Relaxed structures from a DFT study of Y on Mo's site at the 1/2⟨111⟩ screw dislocation in Mo (Im-3m)

They can include metastable forms and reference structures, such as a clean host or a free molecule. Learned potentials proposed many of the starting structures, and made any amorphous part.

The defect in the dipole's cell (Mo692Y), relaxed in PBEsol with the first 510 atoms held:
693
Lattice="26.8772 -24.396 1.3538 26.8772 24.396 -1.3538 0 0 8.1315" pbc="T T T"
Mo 27.551 21.079 -1.038
Mo 37.763 12.198 -0.619
Mo 14.741 12.197 -0.55
Mo 18.612 9.994 -0.378
Mo 18.611 14.401 -0.379
Mo 33.944 14.419 -0.445
Mo 18.619 5.584 -0.28
Mo 22.465 7.778 -0.258
Mo 30.125 7.75 -0.296
Mo 26.304 9.98 -0.275
Mo 22.466 12.197 -0.3
Mo 30.128 12.197 -0.337
Mo 26.304 14.414 -0.275
Mo 22.464 16.616 -0.258
Mo 30.125 16.645 -0.294
Mo 26.291 5.543 -0.197
Mo 26.291 18.851 -0.195
Mo 30.104 21.093 -0.162
Mo 18.591 1.157 -0.052
Mo 9.552 3.385 -0.087
Mo 22.445 3.35 -0.132
Mo 26.25 1.105 -0.048
Mo 26.25 23.29 -0.046
Mo 9.573 7.785 0.066
Mo 18.54 -3.298 0.217
Mo 14.756 -1.093 0.219
Mo 13.46 5.582 0.335
Mo 13.452 9.99 0.295
Mo 36.489 14.414 0.348
Mo 4.481 -1.073 0.375
Mo 50.574 -1.123 0.409
Mo 14.707 -5.544 0.492
Mo 8.275 1.167 0.533
Mo 17.328 7.789 0.514
Mo 17.321 12.197 0.467
Mo 32.672 12.197 0.495
Mo 32.671 16.646 0.538
Mo 37.745 -9.991 0.606
Mo 4.43 3.369 0.609
Mo 21.183 9.991 0.593
Mo 28.854 9.975 0.601
Mo 25.027 12.197 0.622
Mo 21.183 14.403 0.593
Mo 28.854 14.42 0.602
Mo 10.887 -7.77 0.749
Mo 13.476 1.164 0.683
Mo 17.332 3.379 0.684
Mo 28.844 5.531 0.683
Mo 21.181 5.573 0.682
Mo 25.023 7.767 0.661
Mo 25.022 16.627 0.661
Mo 21.18 18.821 0.681
Mo 28.843 18.864 0.685
Mo 10.882 -3.336 0.824
Mo 24.998 3.333 0.777
Mo 8.274 5.585 0.841
Mo 24.997 21.062 0.779
Mo 24.946 -1.106 0.948
Mo 21.143 1.14 0.86
Mo 7.066 -5.528 0.996
Mo 28.752 -3.35 1.032
Mo 17.288 -1.068 1.019
Mo 24.905 -18.852 1.096
Mo 24.905 -5.544 1.097
Mo 21.092 -3.304 1.065
Mo 12.16 3.405 1.129
Mo 12.16 7.783 1.13
Mo 32.578 -18.811 1.182
Mo 21.071 -16.646 1.194
Mo 28.732 -16.617 1.158
Mo 24.893 -14.415 1.175
Mo 21.069 -12.198 1.237
Mo 28.731 -12.198 1.2
Mo 24.893 -9.98 1.175
Mo 21.071 -7.75 1.196
Mo 28.732 -7.779 1.159
Mo 49.321 -3.351 1.222
Mo 7.031 -1.067 1.238
Mo 32.585 -14.402 1.279
Mo 17.252 -9.977 1.346
Mo 32.585 -9.994 1.279
Mo 17.254 -5.528 1.26
Mo 16.033 9.992 1.327
Mo 35.216 12.198 1.302
Mo 16.033 14.403 1.326
Mo 35.217 16.638 1.335
Mo 36.455 -12.198 1.45
Mo 13.438 -3.337 1.432
Mo 3.176 1.141 1.397
Mo 16.046 5.584 1.418
Mo 31.4 9.973 1.448
Mo 31.4 14.422 1.449
Mo 13.434 -12.198 1.52
Mo 13.433 -7.771 1.506
Mo 19.9 7.787 1.502
Mo 23.747 9.985 1.53
Mo 19.897 12.197 1.456
Mo 27.58 12.197 1.513
Mo 23.747 14.409 1.53
Mo 19.899 16.607 1.502
Mo 31.394 18.871 1.538
Mo 40.328 -9.991 1.648
Mo 10.846 1.166 1.581
Mo 6.988 3.379 1.576
Mo 19.891 3.368 1.649
Mo 23.737 5.558 1.61
Mo 27.576 7.757 1.552
Mo 27.576 16.637 1.553
Mo 23.736 18.836 1.611
Mo 16.045 1.166 1.726
Mo 27.551 3.316 1.671
Mo 27.551 21.079 1.672
Mo 27.5 -23.273 1.845
Mo 9.613 -5.544 1.763
Mo 27.5 -1.123 1.845
Mo 23.697 1.122 1.766
Mo 23.645 -21.079 1.938
Mo 23.645 -3.317 1.94
Mo 19.838 -1.074 1.882
Mo 10.861 5.582 1.923
Mo 27.46 -18.837 2
Mo 27.46 -5.559 2.001
Mo 5.78 -3.297 2.04
Mo 9.564 -1.092 2.039
Mo 23.621 -16.638 2.058
Mo 31.297 -16.608 2.109
Mo 27.449 -14.409 2.081
Mo 23.616 -12.198 2.098
Mo 27.449 -9.986 2.081
Mo 23.62 -7.758 2.059
Mo 31.297 -7.788 2.109
Mo 19.802 -5.525 2.075
Mo 15.989 -3.308 2.129
Mo 37.763 12.198 2.091
Mo 19.796 -14.423 2.162
Mo 31.3 -12.198 2.155
Mo 19.796 -9.974 2.163
Mo 1.927 -1.089 2.201
Mo 14.747 7.785 2.193
Mo 14.741 12.197 2.161
Mo 35.164 -14.403 2.285
Mo 15.981 -12.198 2.309
Mo 35.163 -9.993 2.284
Mo 15.98 -7.759 2.277
Mo 51.823 1.105 2.303
Mo 5.729 1.157 2.31
Mo 14.768 3.384 2.347
Mo 18.612 9.994 2.332
Mo 18.611 14.401 2.332
Mo 33.944 14.419 2.266
Mo 18.619 5.584 2.431
Mo 30.125 7.75 2.415
Mo 26.304 9.98 2.436
Mo 22.466 12.197 2.411
Mo 30.128 12.197 2.373
Mo 26.304 14.414 2.436
Mo 30.125 16.645 2.417
Mo 39.037 -12.198 2.483
Mo 12.16 -9.986 2.483
Mo 12.16 -5.555 2.483
Mo 12.159 -1.109 2.486
Mo 26.291 5.543 2.514
Mo 22.465 7.778 2.452
Mo 22.464 16.616 2.452
Mo 26.291 18.851 2.515
Mo 30.104 21.093 2.549
Mo 9.552 3.385 2.624
Mo 22.445 3.35 2.579
Mo 26.25 1.105 2.663
Mo 18.591 1.157 2.659
Mo 26.25 23.29 2.665
Mo 26.199 -21.062 2.832
Mo 8.331 -3.307 2.838
Mo 26.198 -3.333 2.834
Mo 22.392 -1.089 2.766
Mo 9.573 7.785 2.777
Mo 22.353 -18.865 2.926
Mo 30.016 -18.822 2.929
Mo 26.174 -16.628 2.949
Mo 26.174 -7.768 2.95
Mo 30.016 -5.574 2.929
Mo 22.352 -5.531 2.928
Mo 18.54 -3.298 2.928
Mo 14.756 -1.093 2.93
Mo 22.342 -14.42 3.009
Mo 30.013 -14.404 3.018
Mo 26.17 -12.198 2.989
Mo 22.342 -9.975 3.01
Mo 30.013 -9.992 3.018
Mo 13.46 5.582 3.046
Mo 13.452 9.99 3.005
Mo 33.869 -16.606 3.099
Mo 18.525 -12.198 3.116
Mo 33.875 -12.198 3.144
Mo 18.525 -7.75 3.074
Mo 4.481 -1.073 3.086
Mo 50.574 -1.123 3.12
Mo 36.489 14.414 3.059
Mo 14.707 -5.544 3.203
Mo 8.275 1.167 3.243
Mo 17.328 7.789 3.224
Mo 17.321 12.197 3.178
Mo 32.672 12.197 3.205
Mo 32.671 16.646 3.249
Mo 37.745 -14.406 3.317
Mo 14.708 -9.982 3.263
Mo 37.745 -9.991 3.316
Mo 4.43 3.369 3.32
Mo 21.183 9.991 3.303
Mo 28.854 9.975 3.312
Mo 25.027 12.197 3.332
Mo 21.183 14.403 3.303
Mo 28.854 14.42 3.313
Mo 13.476 1.164 3.394
Mo 17.332 3.379 3.394
Mo 28.844 5.531 3.393
Mo 21.181 5.573 3.393
Mo 25.023 7.767 3.371
Mo 25.022 16.627 3.372
Mo 21.18 18.821 3.392
Mo 28.844 18.864 3.396
Mo 10.887 -7.77 3.459
Mo 10.882 -3.336 3.535
Mo 24.998 3.333 3.488
Mo 24.997 21.062 3.489
Mo 21.143 1.14 3.571
Mo 8.274 5.585 3.552
Mo 28.753 -21.045 3.743
Mo 7.066 -5.528 3.707
Mo 28.752 -3.35 3.743
Mo 17.288 -1.068 3.73
Mo 24.946 -1.106 3.658
Mo 24.905 -18.852 3.806
Mo 24.905 -5.544 3.808
Mo 21.092 -3.304 3.775
Mo 12.16 3.405 3.839
Mo 12.16 7.783 3.84
Mo 32.578 -18.811 3.893
Mo 21.071 -16.646 3.905
Mo 28.732 -16.617 3.869
Mo 24.893 -14.415 3.885
Mo 21.069 -12.198 3.948
Mo 28.731 -12.198 3.911
Mo 24.893 -9.98 3.886
Mo 21.071 -7.75 3.906
Mo 28.732 -7.779 3.869
Mo 49.321 -3.351 3.932
Mo 7.031 -1.067 3.949
Mo 32.585 -14.402 3.989
Mo 32.585 -9.994 3.989
Mo 17.254 -5.528 3.97
Mo 16.033 9.992 4.037
Mo 35.216 12.198 4.013
Mo 16.033 14.403 4.036
Mo 35.217 16.638 4.045
Mo 17.253 -9.977 4.056
Mo 13.438 -3.337 4.143
Mo 3.176 1.141 4.108
Mo 16.046 5.584 4.129
Mo 13.434 -12.198 4.23
Mo 36.455 -12.198 4.161
Mo 13.433 -7.771 4.217
Mo 19.9 7.787 4.213
Mo 23.747 9.985 4.24
Mo 31.4 9.973 4.158
Mo 19.897 12.197 4.166
Mo 27.58 12.197 4.223
Mo 23.747 14.409 4.24
Mo 31.4 14.422 4.159
Mo 19.899 16.607 4.212
Mo 31.394 18.871 4.248
Mo 10.846 1.166 4.292
Mo 6.988 3.379 4.286
Mo 23.737 5.558 4.321
Mo 27.576 7.757 4.262
Mo 27.576 16.637 4.264
Mo 23.736 18.836 4.321
Mo 40.328 -9.991 4.359
Mo 16.045 1.166 4.437
Mo 27.551 3.316 4.381
Mo 19.891 3.368 4.359
Mo 27.551 21.079 4.383
Mo 9.613 -5.544 4.473
Mo 23.697 1.122 4.476
Mo 27.5 -23.273 4.556
Mo 23.645 -21.079 4.649
Mo 19.838 -1.074 4.593
Mo 27.5 -1.123 4.556
Mo 10.861 5.582 4.634
Mo 27.46 -18.837 4.71
Mo 27.46 -5.559 4.711
Mo 23.645 -3.317 4.651
Mo 9.564 -1.092 4.749
Mo 23.621 -16.638 4.768
Mo 31.297 -16.608 4.82
Mo 27.449 -14.409 4.792
Mo 23.616 -12.198 4.809
Mo 27.449 -9.986 4.792
Mo 23.62 -7.758 4.77
Mo 31.297 -7.788 4.819
Mo 19.802 -5.525 4.785
Mo 5.78 -3.298 4.751
Mo 15.989 -3.308 4.839
Mo 37.763 12.198 4.802
Mo 19.796 -14.423 4.873
Mo 31.3 -12.198 4.865
Mo 19.796 -9.974 4.874
Mo 1.927 -1.089 4.911
Mo 14.747 7.785 4.903
Mo 14.741 12.197 4.871
Mo 35.164 -14.403 4.996
Mo 15.981 -12.198 5.019
Mo 35.163 -9.993 4.995
Mo 15.98 -7.759 4.987
Mo 51.823 1.105 5.013
Mo 5.729 1.157 5.021
Mo 18.612 9.994 5.043
Mo 18.611 14.401 5.042
Mo 33.944 14.419 4.976
Mo 14.768 3.384 5.058
Mo 18.619 5.584 5.141
Mo 30.125 7.75 5.125
Mo 26.304 9.98 5.146
Mo 22.466 12.197 5.121
Mo 30.128 12.197 5.084
Mo 26.304 14.414 5.146
Mo 30.125 16.645 5.127
Mo 39.037 -12.198 5.193
Mo 12.16 -9.986 5.193
Mo 12.16 -5.555 5.193
Mo 12.159 -1.109 5.196
Mo 26.291 5.543 5.224
Mo 22.465 7.778 5.163
Mo 22.464 16.616 5.163
Mo 26.291 18.851 5.226
Mo 9.552 3.385 5.334
Mo 22.445 3.35 5.289
Mo 30.104 21.093 5.259
Mo 26.25 1.105 5.373
Mo 18.591 1.157 5.369
Mo 26.25 23.29 5.375
Mo 26.199 -21.062 5.543
Mo 8.331 -3.307 5.549
Mo 26.198 -3.333 5.544
Mo 22.392 -1.089 5.476
Mo 9.573 7.785 5.487
Mo 22.353 -18.865 5.636
Mo 30.016 -18.822 5.64
Mo 30.016 -5.574 5.639
Mo 22.352 -5.531 5.639
Mo 18.54 -3.298 5.638
Mo 14.756 -1.093 5.64
Mo 26.174 -16.628 5.66
Mo 22.342 -14.42 5.719
Mo 30.013 -14.404 5.729
Mo 26.17 -12.198 5.7
Mo 22.342 -9.975 5.72
Mo 30.013 -9.992 5.729
Mo 26.174 -7.768 5.661
Mo 13.452 9.99 5.716
Mo 33.869 -16.606 5.809
Mo 18.525 -12.198 5.827
Mo 18.525 -7.75 5.785
Mo 4.481 -1.073 5.796
Mo 50.574 -1.123 5.83
Mo 13.46 5.582 5.756
Mo 36.489 14.414 5.769
Mo 33.875 -12.198 5.854
Mo 14.707 -5.544 5.913
Mo 17.328 7.789 5.935
Mo 17.321 12.197 5.888
Mo 32.672 12.197 5.916
Mo 37.745 -14.406 6.027
Mo 14.708 -9.982 5.973
Mo 37.745 -9.991 6.027
Mo 8.275 1.167 5.954
Mo 4.43 3.369 6.03
Mo 21.183 9.991 6.014
Mo 28.854 9.975 6.022
Mo 25.027 12.197 6.043
Mo 21.183 14.403 6.014
Mo 28.854 14.42 6.024
Mo 32.671 16.646 5.96
Mo 13.476 1.164 6.105
Mo 17.332 3.379 6.105
Mo 28.844 5.531 6.104
Mo 21.181 5.573 6.103
Mo 25.023 7.767 6.082
Mo 25.022 16.627 6.083
Mo 21.18 18.821 6.103
Mo 28.844 18.864 6.107
Mo 10.887 -7.77 6.17
Mo 10.882 -3.336 6.245
Mo 24.998 3.333 6.198
Mo 24.997 21.062 6.2
Mo 21.143 1.14 6.281
Mo 8.274 5.585 6.262
Mo 7.066 -5.528 6.417
Mo 17.288 -1.068 6.44
Mo 24.946 -1.106 6.369
Mo 28.753 -21.045 6.454
Mo 24.905 -18.852 6.517
Mo 24.905 -5.544 6.518
Mo 28.752 -3.35 6.453
Mo 21.092 -3.304 6.486
Mo 32.578 -18.811 6.603
Mo 21.071 -16.646 6.615
Mo 28.732 -16.617 6.579
Mo 24.893 -14.415 6.596
Mo 28.731 -12.198 6.621
Mo 24.893 -9.98 6.596
Mo 21.071 -7.75 6.617
Mo 28.732 -7.779 6.58
Mo 49.321 -3.351 6.643
Mo 12.16 3.405 6.55
Mo 12.16 7.783 6.551
Mo 32.585 -14.402 6.7
Mo 21.069 -12.198 6.658
Mo 32.585 -9.994 6.7
Mo 17.254 -5.528 6.681
Mo 7.031 -1.067 6.659
Mo 16.033 9.992 6.748
Mo 35.216 12.198 6.724
Mo 16.033 14.403 6.747
Mo 17.253 -9.977 6.767
Mo 3.176 1.141 6.819
Mo 16.046 5.584 6.839
Mo 35.217 16.638 6.756
Mo 13.434 -12.198 6.941
Mo 36.455 -12.198 6.871
Mo 13.433 -7.771 6.927
Mo 13.438 -3.337 6.854
Mo 19.9 7.787 6.924
Mo 31.4 9.973 6.869
Mo 19.897 12.197 6.877
Mo 27.58 12.197 6.934
Mo 31.4 14.422 6.87
Mo 19.899 16.607 6.923
Mo 10.846 1.166 7.003
Mo 6.988 3.379 6.997
Mo 23.737 5.558 7.032
Mo 27.576 7.757 6.973
Mo 23.747 9.985 6.951
Mo 23.747 14.409 6.951
Mo 27.576 16.637 6.974
Mo 23.736 18.836 7.032
Mo 31.394 18.871 6.959
Mo 40.328 -9.991 7.069
Mo 16.045 1.166 7.148
Mo 27.551 3.316 7.092
Mo 19.891 3.368 7.07
Mo 9.613 -5.544 7.184
Mo 23.697 1.122 7.187
Mo 27.5 -23.273 7.266
Mo 19.838 -1.074 7.304
Mo 27.5 -1.123 7.266
Mo 10.861 5.582 7.345
Mo 23.645 -21.079 7.359
Mo 27.46 -18.837 7.421
Mo 27.46 -5.559 7.421
Mo 23.645 -3.317 7.361
Mo 23.621 -16.638 7.479
Mo 31.297 -16.608 7.53
Mo 27.449 -14.409 7.502
Mo 23.616 -12.198 7.519
Mo 27.449 -9.986 7.502
Mo 23.62 -7.758 7.48
Mo 31.297 -7.788 7.529
Mo 19.802 -5.525 7.496
Mo 5.78 -3.297 7.462
Mo 15.989 -3.308 7.55
Mo 9.564 -1.092 7.46
Mo 19.796 -14.423 7.583
Mo 31.3 -12.198 7.575
Mo 19.796 -9.974 7.584
Mo 1.927 -1.089 7.622
Mo 14.747 7.785 7.614
Mo 35.164 -14.403 7.705
Mo 15.981 -12.198 7.729
Mo 35.163 -9.993 7.705
Mo 15.98 -7.759 7.698
Mo 51.823 1.105 7.724
Mo 5.729 1.157 7.732
Mo 14.768 3.384 7.769
Mo 39.037 -12.198 7.903
Mo 12.16 -9.986 7.904
Mo 12.16 -5.555 7.904
Mo 12.159 -1.109 7.907
Mo 22.392 -1.089 8.187
Mo 26.199 -21.062 8.253
Mo 22.353 -18.865 8.346
Mo 30.016 -5.574 8.349
Mo 22.352 -5.531 8.349
Mo 8.33 -3.307 8.26
Mo 26.198 -3.333 8.254
Mo 30.016 -18.822 8.35
Mo 26.174 -16.628 8.37
Mo 22.342 -14.42 8.429
Mo 30.013 -14.404 8.439
Mo 26.17 -12.198 8.41
Mo 22.342 -9.975 8.43
Mo 30.013 -9.992 8.439
Mo 26.174 -7.768 8.371
Mo 33.869 -16.606 8.519
Mo 18.525 -12.198 8.537
Mo 18.525 -7.75 8.495
Mo 33.875 -12.198 8.564
Mo 37.745 -14.406 8.737
Mo 14.708 -9.982 8.684
Mo 28.753 -21.045 9.164
Mo 33.943 9.978 -0.444
Mo 30.099 3.305 -0.159
Mo 44.136 5.532 -0.102
Mo 40.361 3.381 0.039
Mo 33.854 -3.387 0.226
Mo 40.311 7.777 0.152
Mo 46.772 -3.372 0.285
Mo 37.674 -1.262 0.263
Mo 42.945 -1.182 0.332
Mo 36.488 9.985 0.349
Mo 36.482 5.562 0.404
Mo 46.723 1.072 0.516
Mo 32.67 7.753 0.538
Mo 37.735 -5.593 0.566
Mo 36.319 1.094 0.708
Mo 32.646 3.299 0.694
Mo 46.684 5.526 0.715
Mo 41.625 -7.791 0.833
Mo 28.798 1.088 0.85
Mo 42.889 3.319 0.755
Mo 42.858 7.76 0.918
Mo 41.657 -3.398 0.981
Mo 32.593 -1.162 0.967
Mo 45.498 -5.588 1.069
Y 39.036 1.066 1.123
Mo 39.036 5.573 1.128
Mo 39.037 9.991 1.128
Mo 32.575 -5.587 1.183
Mo 17.255 -14.416 1.345
Mo 36.416 -3.398 1.271
Mo 45.48 -1.162 1.286
Mo 35.216 7.761 1.338
Mo 36.448 -7.79 1.419
Mo 49.276 1.089 1.405
Mo 41.753 1.092 1.543
Mo 35.184 3.32 1.499
Mo 31.39 5.527 1.539
Mo 45.428 3.298 1.559
Mo 40.339 -5.593 1.687
Mo 31.351 1.073 1.738
Mo 44.206 -7.793 1.865
Mo 35.128 -1.182 1.921
Mo 41.591 5.561 1.852
Mo 41.586 9.984 1.909
Mo 31.301 -3.371 1.969
Mo 44.219 -3.387 2.027
Mo 40.399 -1.258 1.994
Mo 37.763 7.778 2.104
Mo 35.147 -5.59 2.198
Mo 48.027 -1.143 2.207
Mo 37.713 3.382 2.215
Mo 44.176 1.063 2.347
Mo 33.942 9.98 2.265
Mo 47.975 3.304 2.414
Mo 33.938 5.532 2.358
Mo 39.037 -7.788 2.482
Mo 39.035 -3.426 2.483
Mo 33.878 1.061 2.622
Mo 30.1 3.304 2.551
Mo 44.136 5.531 2.609
Mo 42.927 -5.592 2.767
Mo 30.048 -1.142 2.757
Mo 40.32 3.367 2.789
Mo 33.858 -3.383 2.937
Mo 40.312 7.78 2.862
Mo 46.772 -3.371 2.997
Mo 37.712 -1.208 2.992
Mo 18.527 -16.643 3.071
Mo 33.868 -7.792 3.098
Mo 42.944 -1.184 3.064
Mo 36.492 5.548 3.116
Mo 36.488 9.987 3.058
Mo 46.731 1.073 3.229
Mo 32.669 7.752 3.249
Mo 37.734 -5.589 3.276
Mo 36.415 1.085 3.424
Mo 32.648 3.299 3.405
Mo 46.682 5.525 3.426
Mo 41.625 -7.79 3.545
Mo 42.876 3.317 3.473
Mo 28.801 1.088 3.56
Mo 42.86 7.764 3.631
Mo 41.657 -3.4 3.697
Mo 32.594 -1.159 3.68
Mo 45.498 -5.589 3.781
Mo 39.041 5.581 3.845
Mo 39.037 9.989 3.84
Mo 32.575 -5.587 3.893
Mo 36.427 -3.386 3.982
Mo 45.476 -1.157 3.994
Mo 38.976 1.124 3.962
Mo 35.212 7.768 4.048
Mo 17.254 -14.418 4.054
Mo 36.449 -7.789 4.13
Mo 49.272 1.088 4.115
Mo 41.623 1.087 4.244
Mo 35.192 3.307 4.213
Mo 45.424 3.294 4.268
Mo 31.391 5.526 4.251
Mo 40.337 -5.587 4.396
Mo 31.347 1.073 4.451
Mo 44.206 -7.793 4.576
Mo 35.137 -1.171 4.627
Mo 41.59 5.557 4.556
Mo 41.586 9.987 4.618
Mo 31.303 -3.369 4.679
Mo 44.218 -3.385 4.74
Mo 40.359 -1.191 4.683
Mo 37.76 7.779 4.81
Mo 35.148 -5.59 4.906
Mo 48.028 -1.144 4.92
Mo 37.744 3.366 4.898
Mo 33.943 9.978 4.976
Mo 44.172 1.065 5.059
Mo 47.974 3.305 5.125
Mo 33.941 5.533 5.066
Mo 39.037 -7.789 5.192
Mo 39.037 -3.409 5.192
Mo 33.902 1.066 5.326
Mo 30.099 3.306 5.26
Mo 44.133 5.532 5.321
Mo 42.926 -5.591 5.478
Mo 30.047 -1.143 5.466
Mo 40.331 3.366 5.486
Mo 33.856 -3.385 5.645
Mo 40.314 7.779 5.577
Mo 46.771 -3.37 5.706
Mo 37.716 -1.19 5.703
Mo 18.529 -16.644 5.78
Mo 33.868 -7.793 5.808
Mo 42.937 -1.172 5.758
Mo 36.483 5.558 5.832
Mo 36.488 9.987 5.771
Mo 46.727 1.072 5.934
Mo 37.737 -5.587 5.988
Mo 32.668 7.753 5.961
Mo 36.451 1.089 6.139
Mo 32.65 3.294 6.117
Mo 46.683 5.526 6.136
Mo 42.881 3.306 6.173
Mo 41.624 -7.79 6.254
Mo 28.802 1.088 6.271
Mo 42.861 7.767 6.34
Mo 41.648 -3.387 6.402
Mo 32.598 -1.156 6.391
Mo 39.098 1.125 6.418
Mo 45.499 -5.588 6.491
Mo 39.032 5.581 6.542
Mo 39.038 9.989 6.549
Mo 32.575 -5.588 6.603
Mo 36.417 -3.4 6.686
Mo 45.48 -1.16 6.704
Mo 17.254 -14.418 6.766
Mo 36.449 -7.79 6.839
Mo 49.273 1.089 6.827
Mo 35.214 7.764 6.756
Mo 35.198 3.319 6.911
Mo 41.659 1.083 6.958
Mo 45.425 3.299 6.98
Mo 31.392 5.525 6.96
Mo 40.34 -5.589 7.108
Mo 31.343 1.074 7.156
Mo 44.205 -7.792 7.286
Mo 35.131 -1.184 7.321
Mo 41.582 5.547 7.271
Mo 41.586 9.986 7.33
Mo 31.301 -3.37 7.387
Mo 44.215 -3.384 7.447
Mo 40.36 -1.209 7.391
Mo 37.761 7.78 7.526
Mo 35.146 -5.591 7.617
Mo 48.026 -1.142 7.629
Mo 37.754 3.368 7.596
Mo 44.195 1.06 7.762
Mo 47.974 3.304 7.835
Mo 33.937 5.531 7.778
Mo 39.037 -7.788 7.902
Mo 39.039 -3.427 7.9
Mo 33.898 1.063 8.038
Mo 42.926 -5.591 8.186
Mo 30.048 -1.142 8.178
Mo 18.527 -16.645 8.492
Mo 33.868 -7.793 8.519
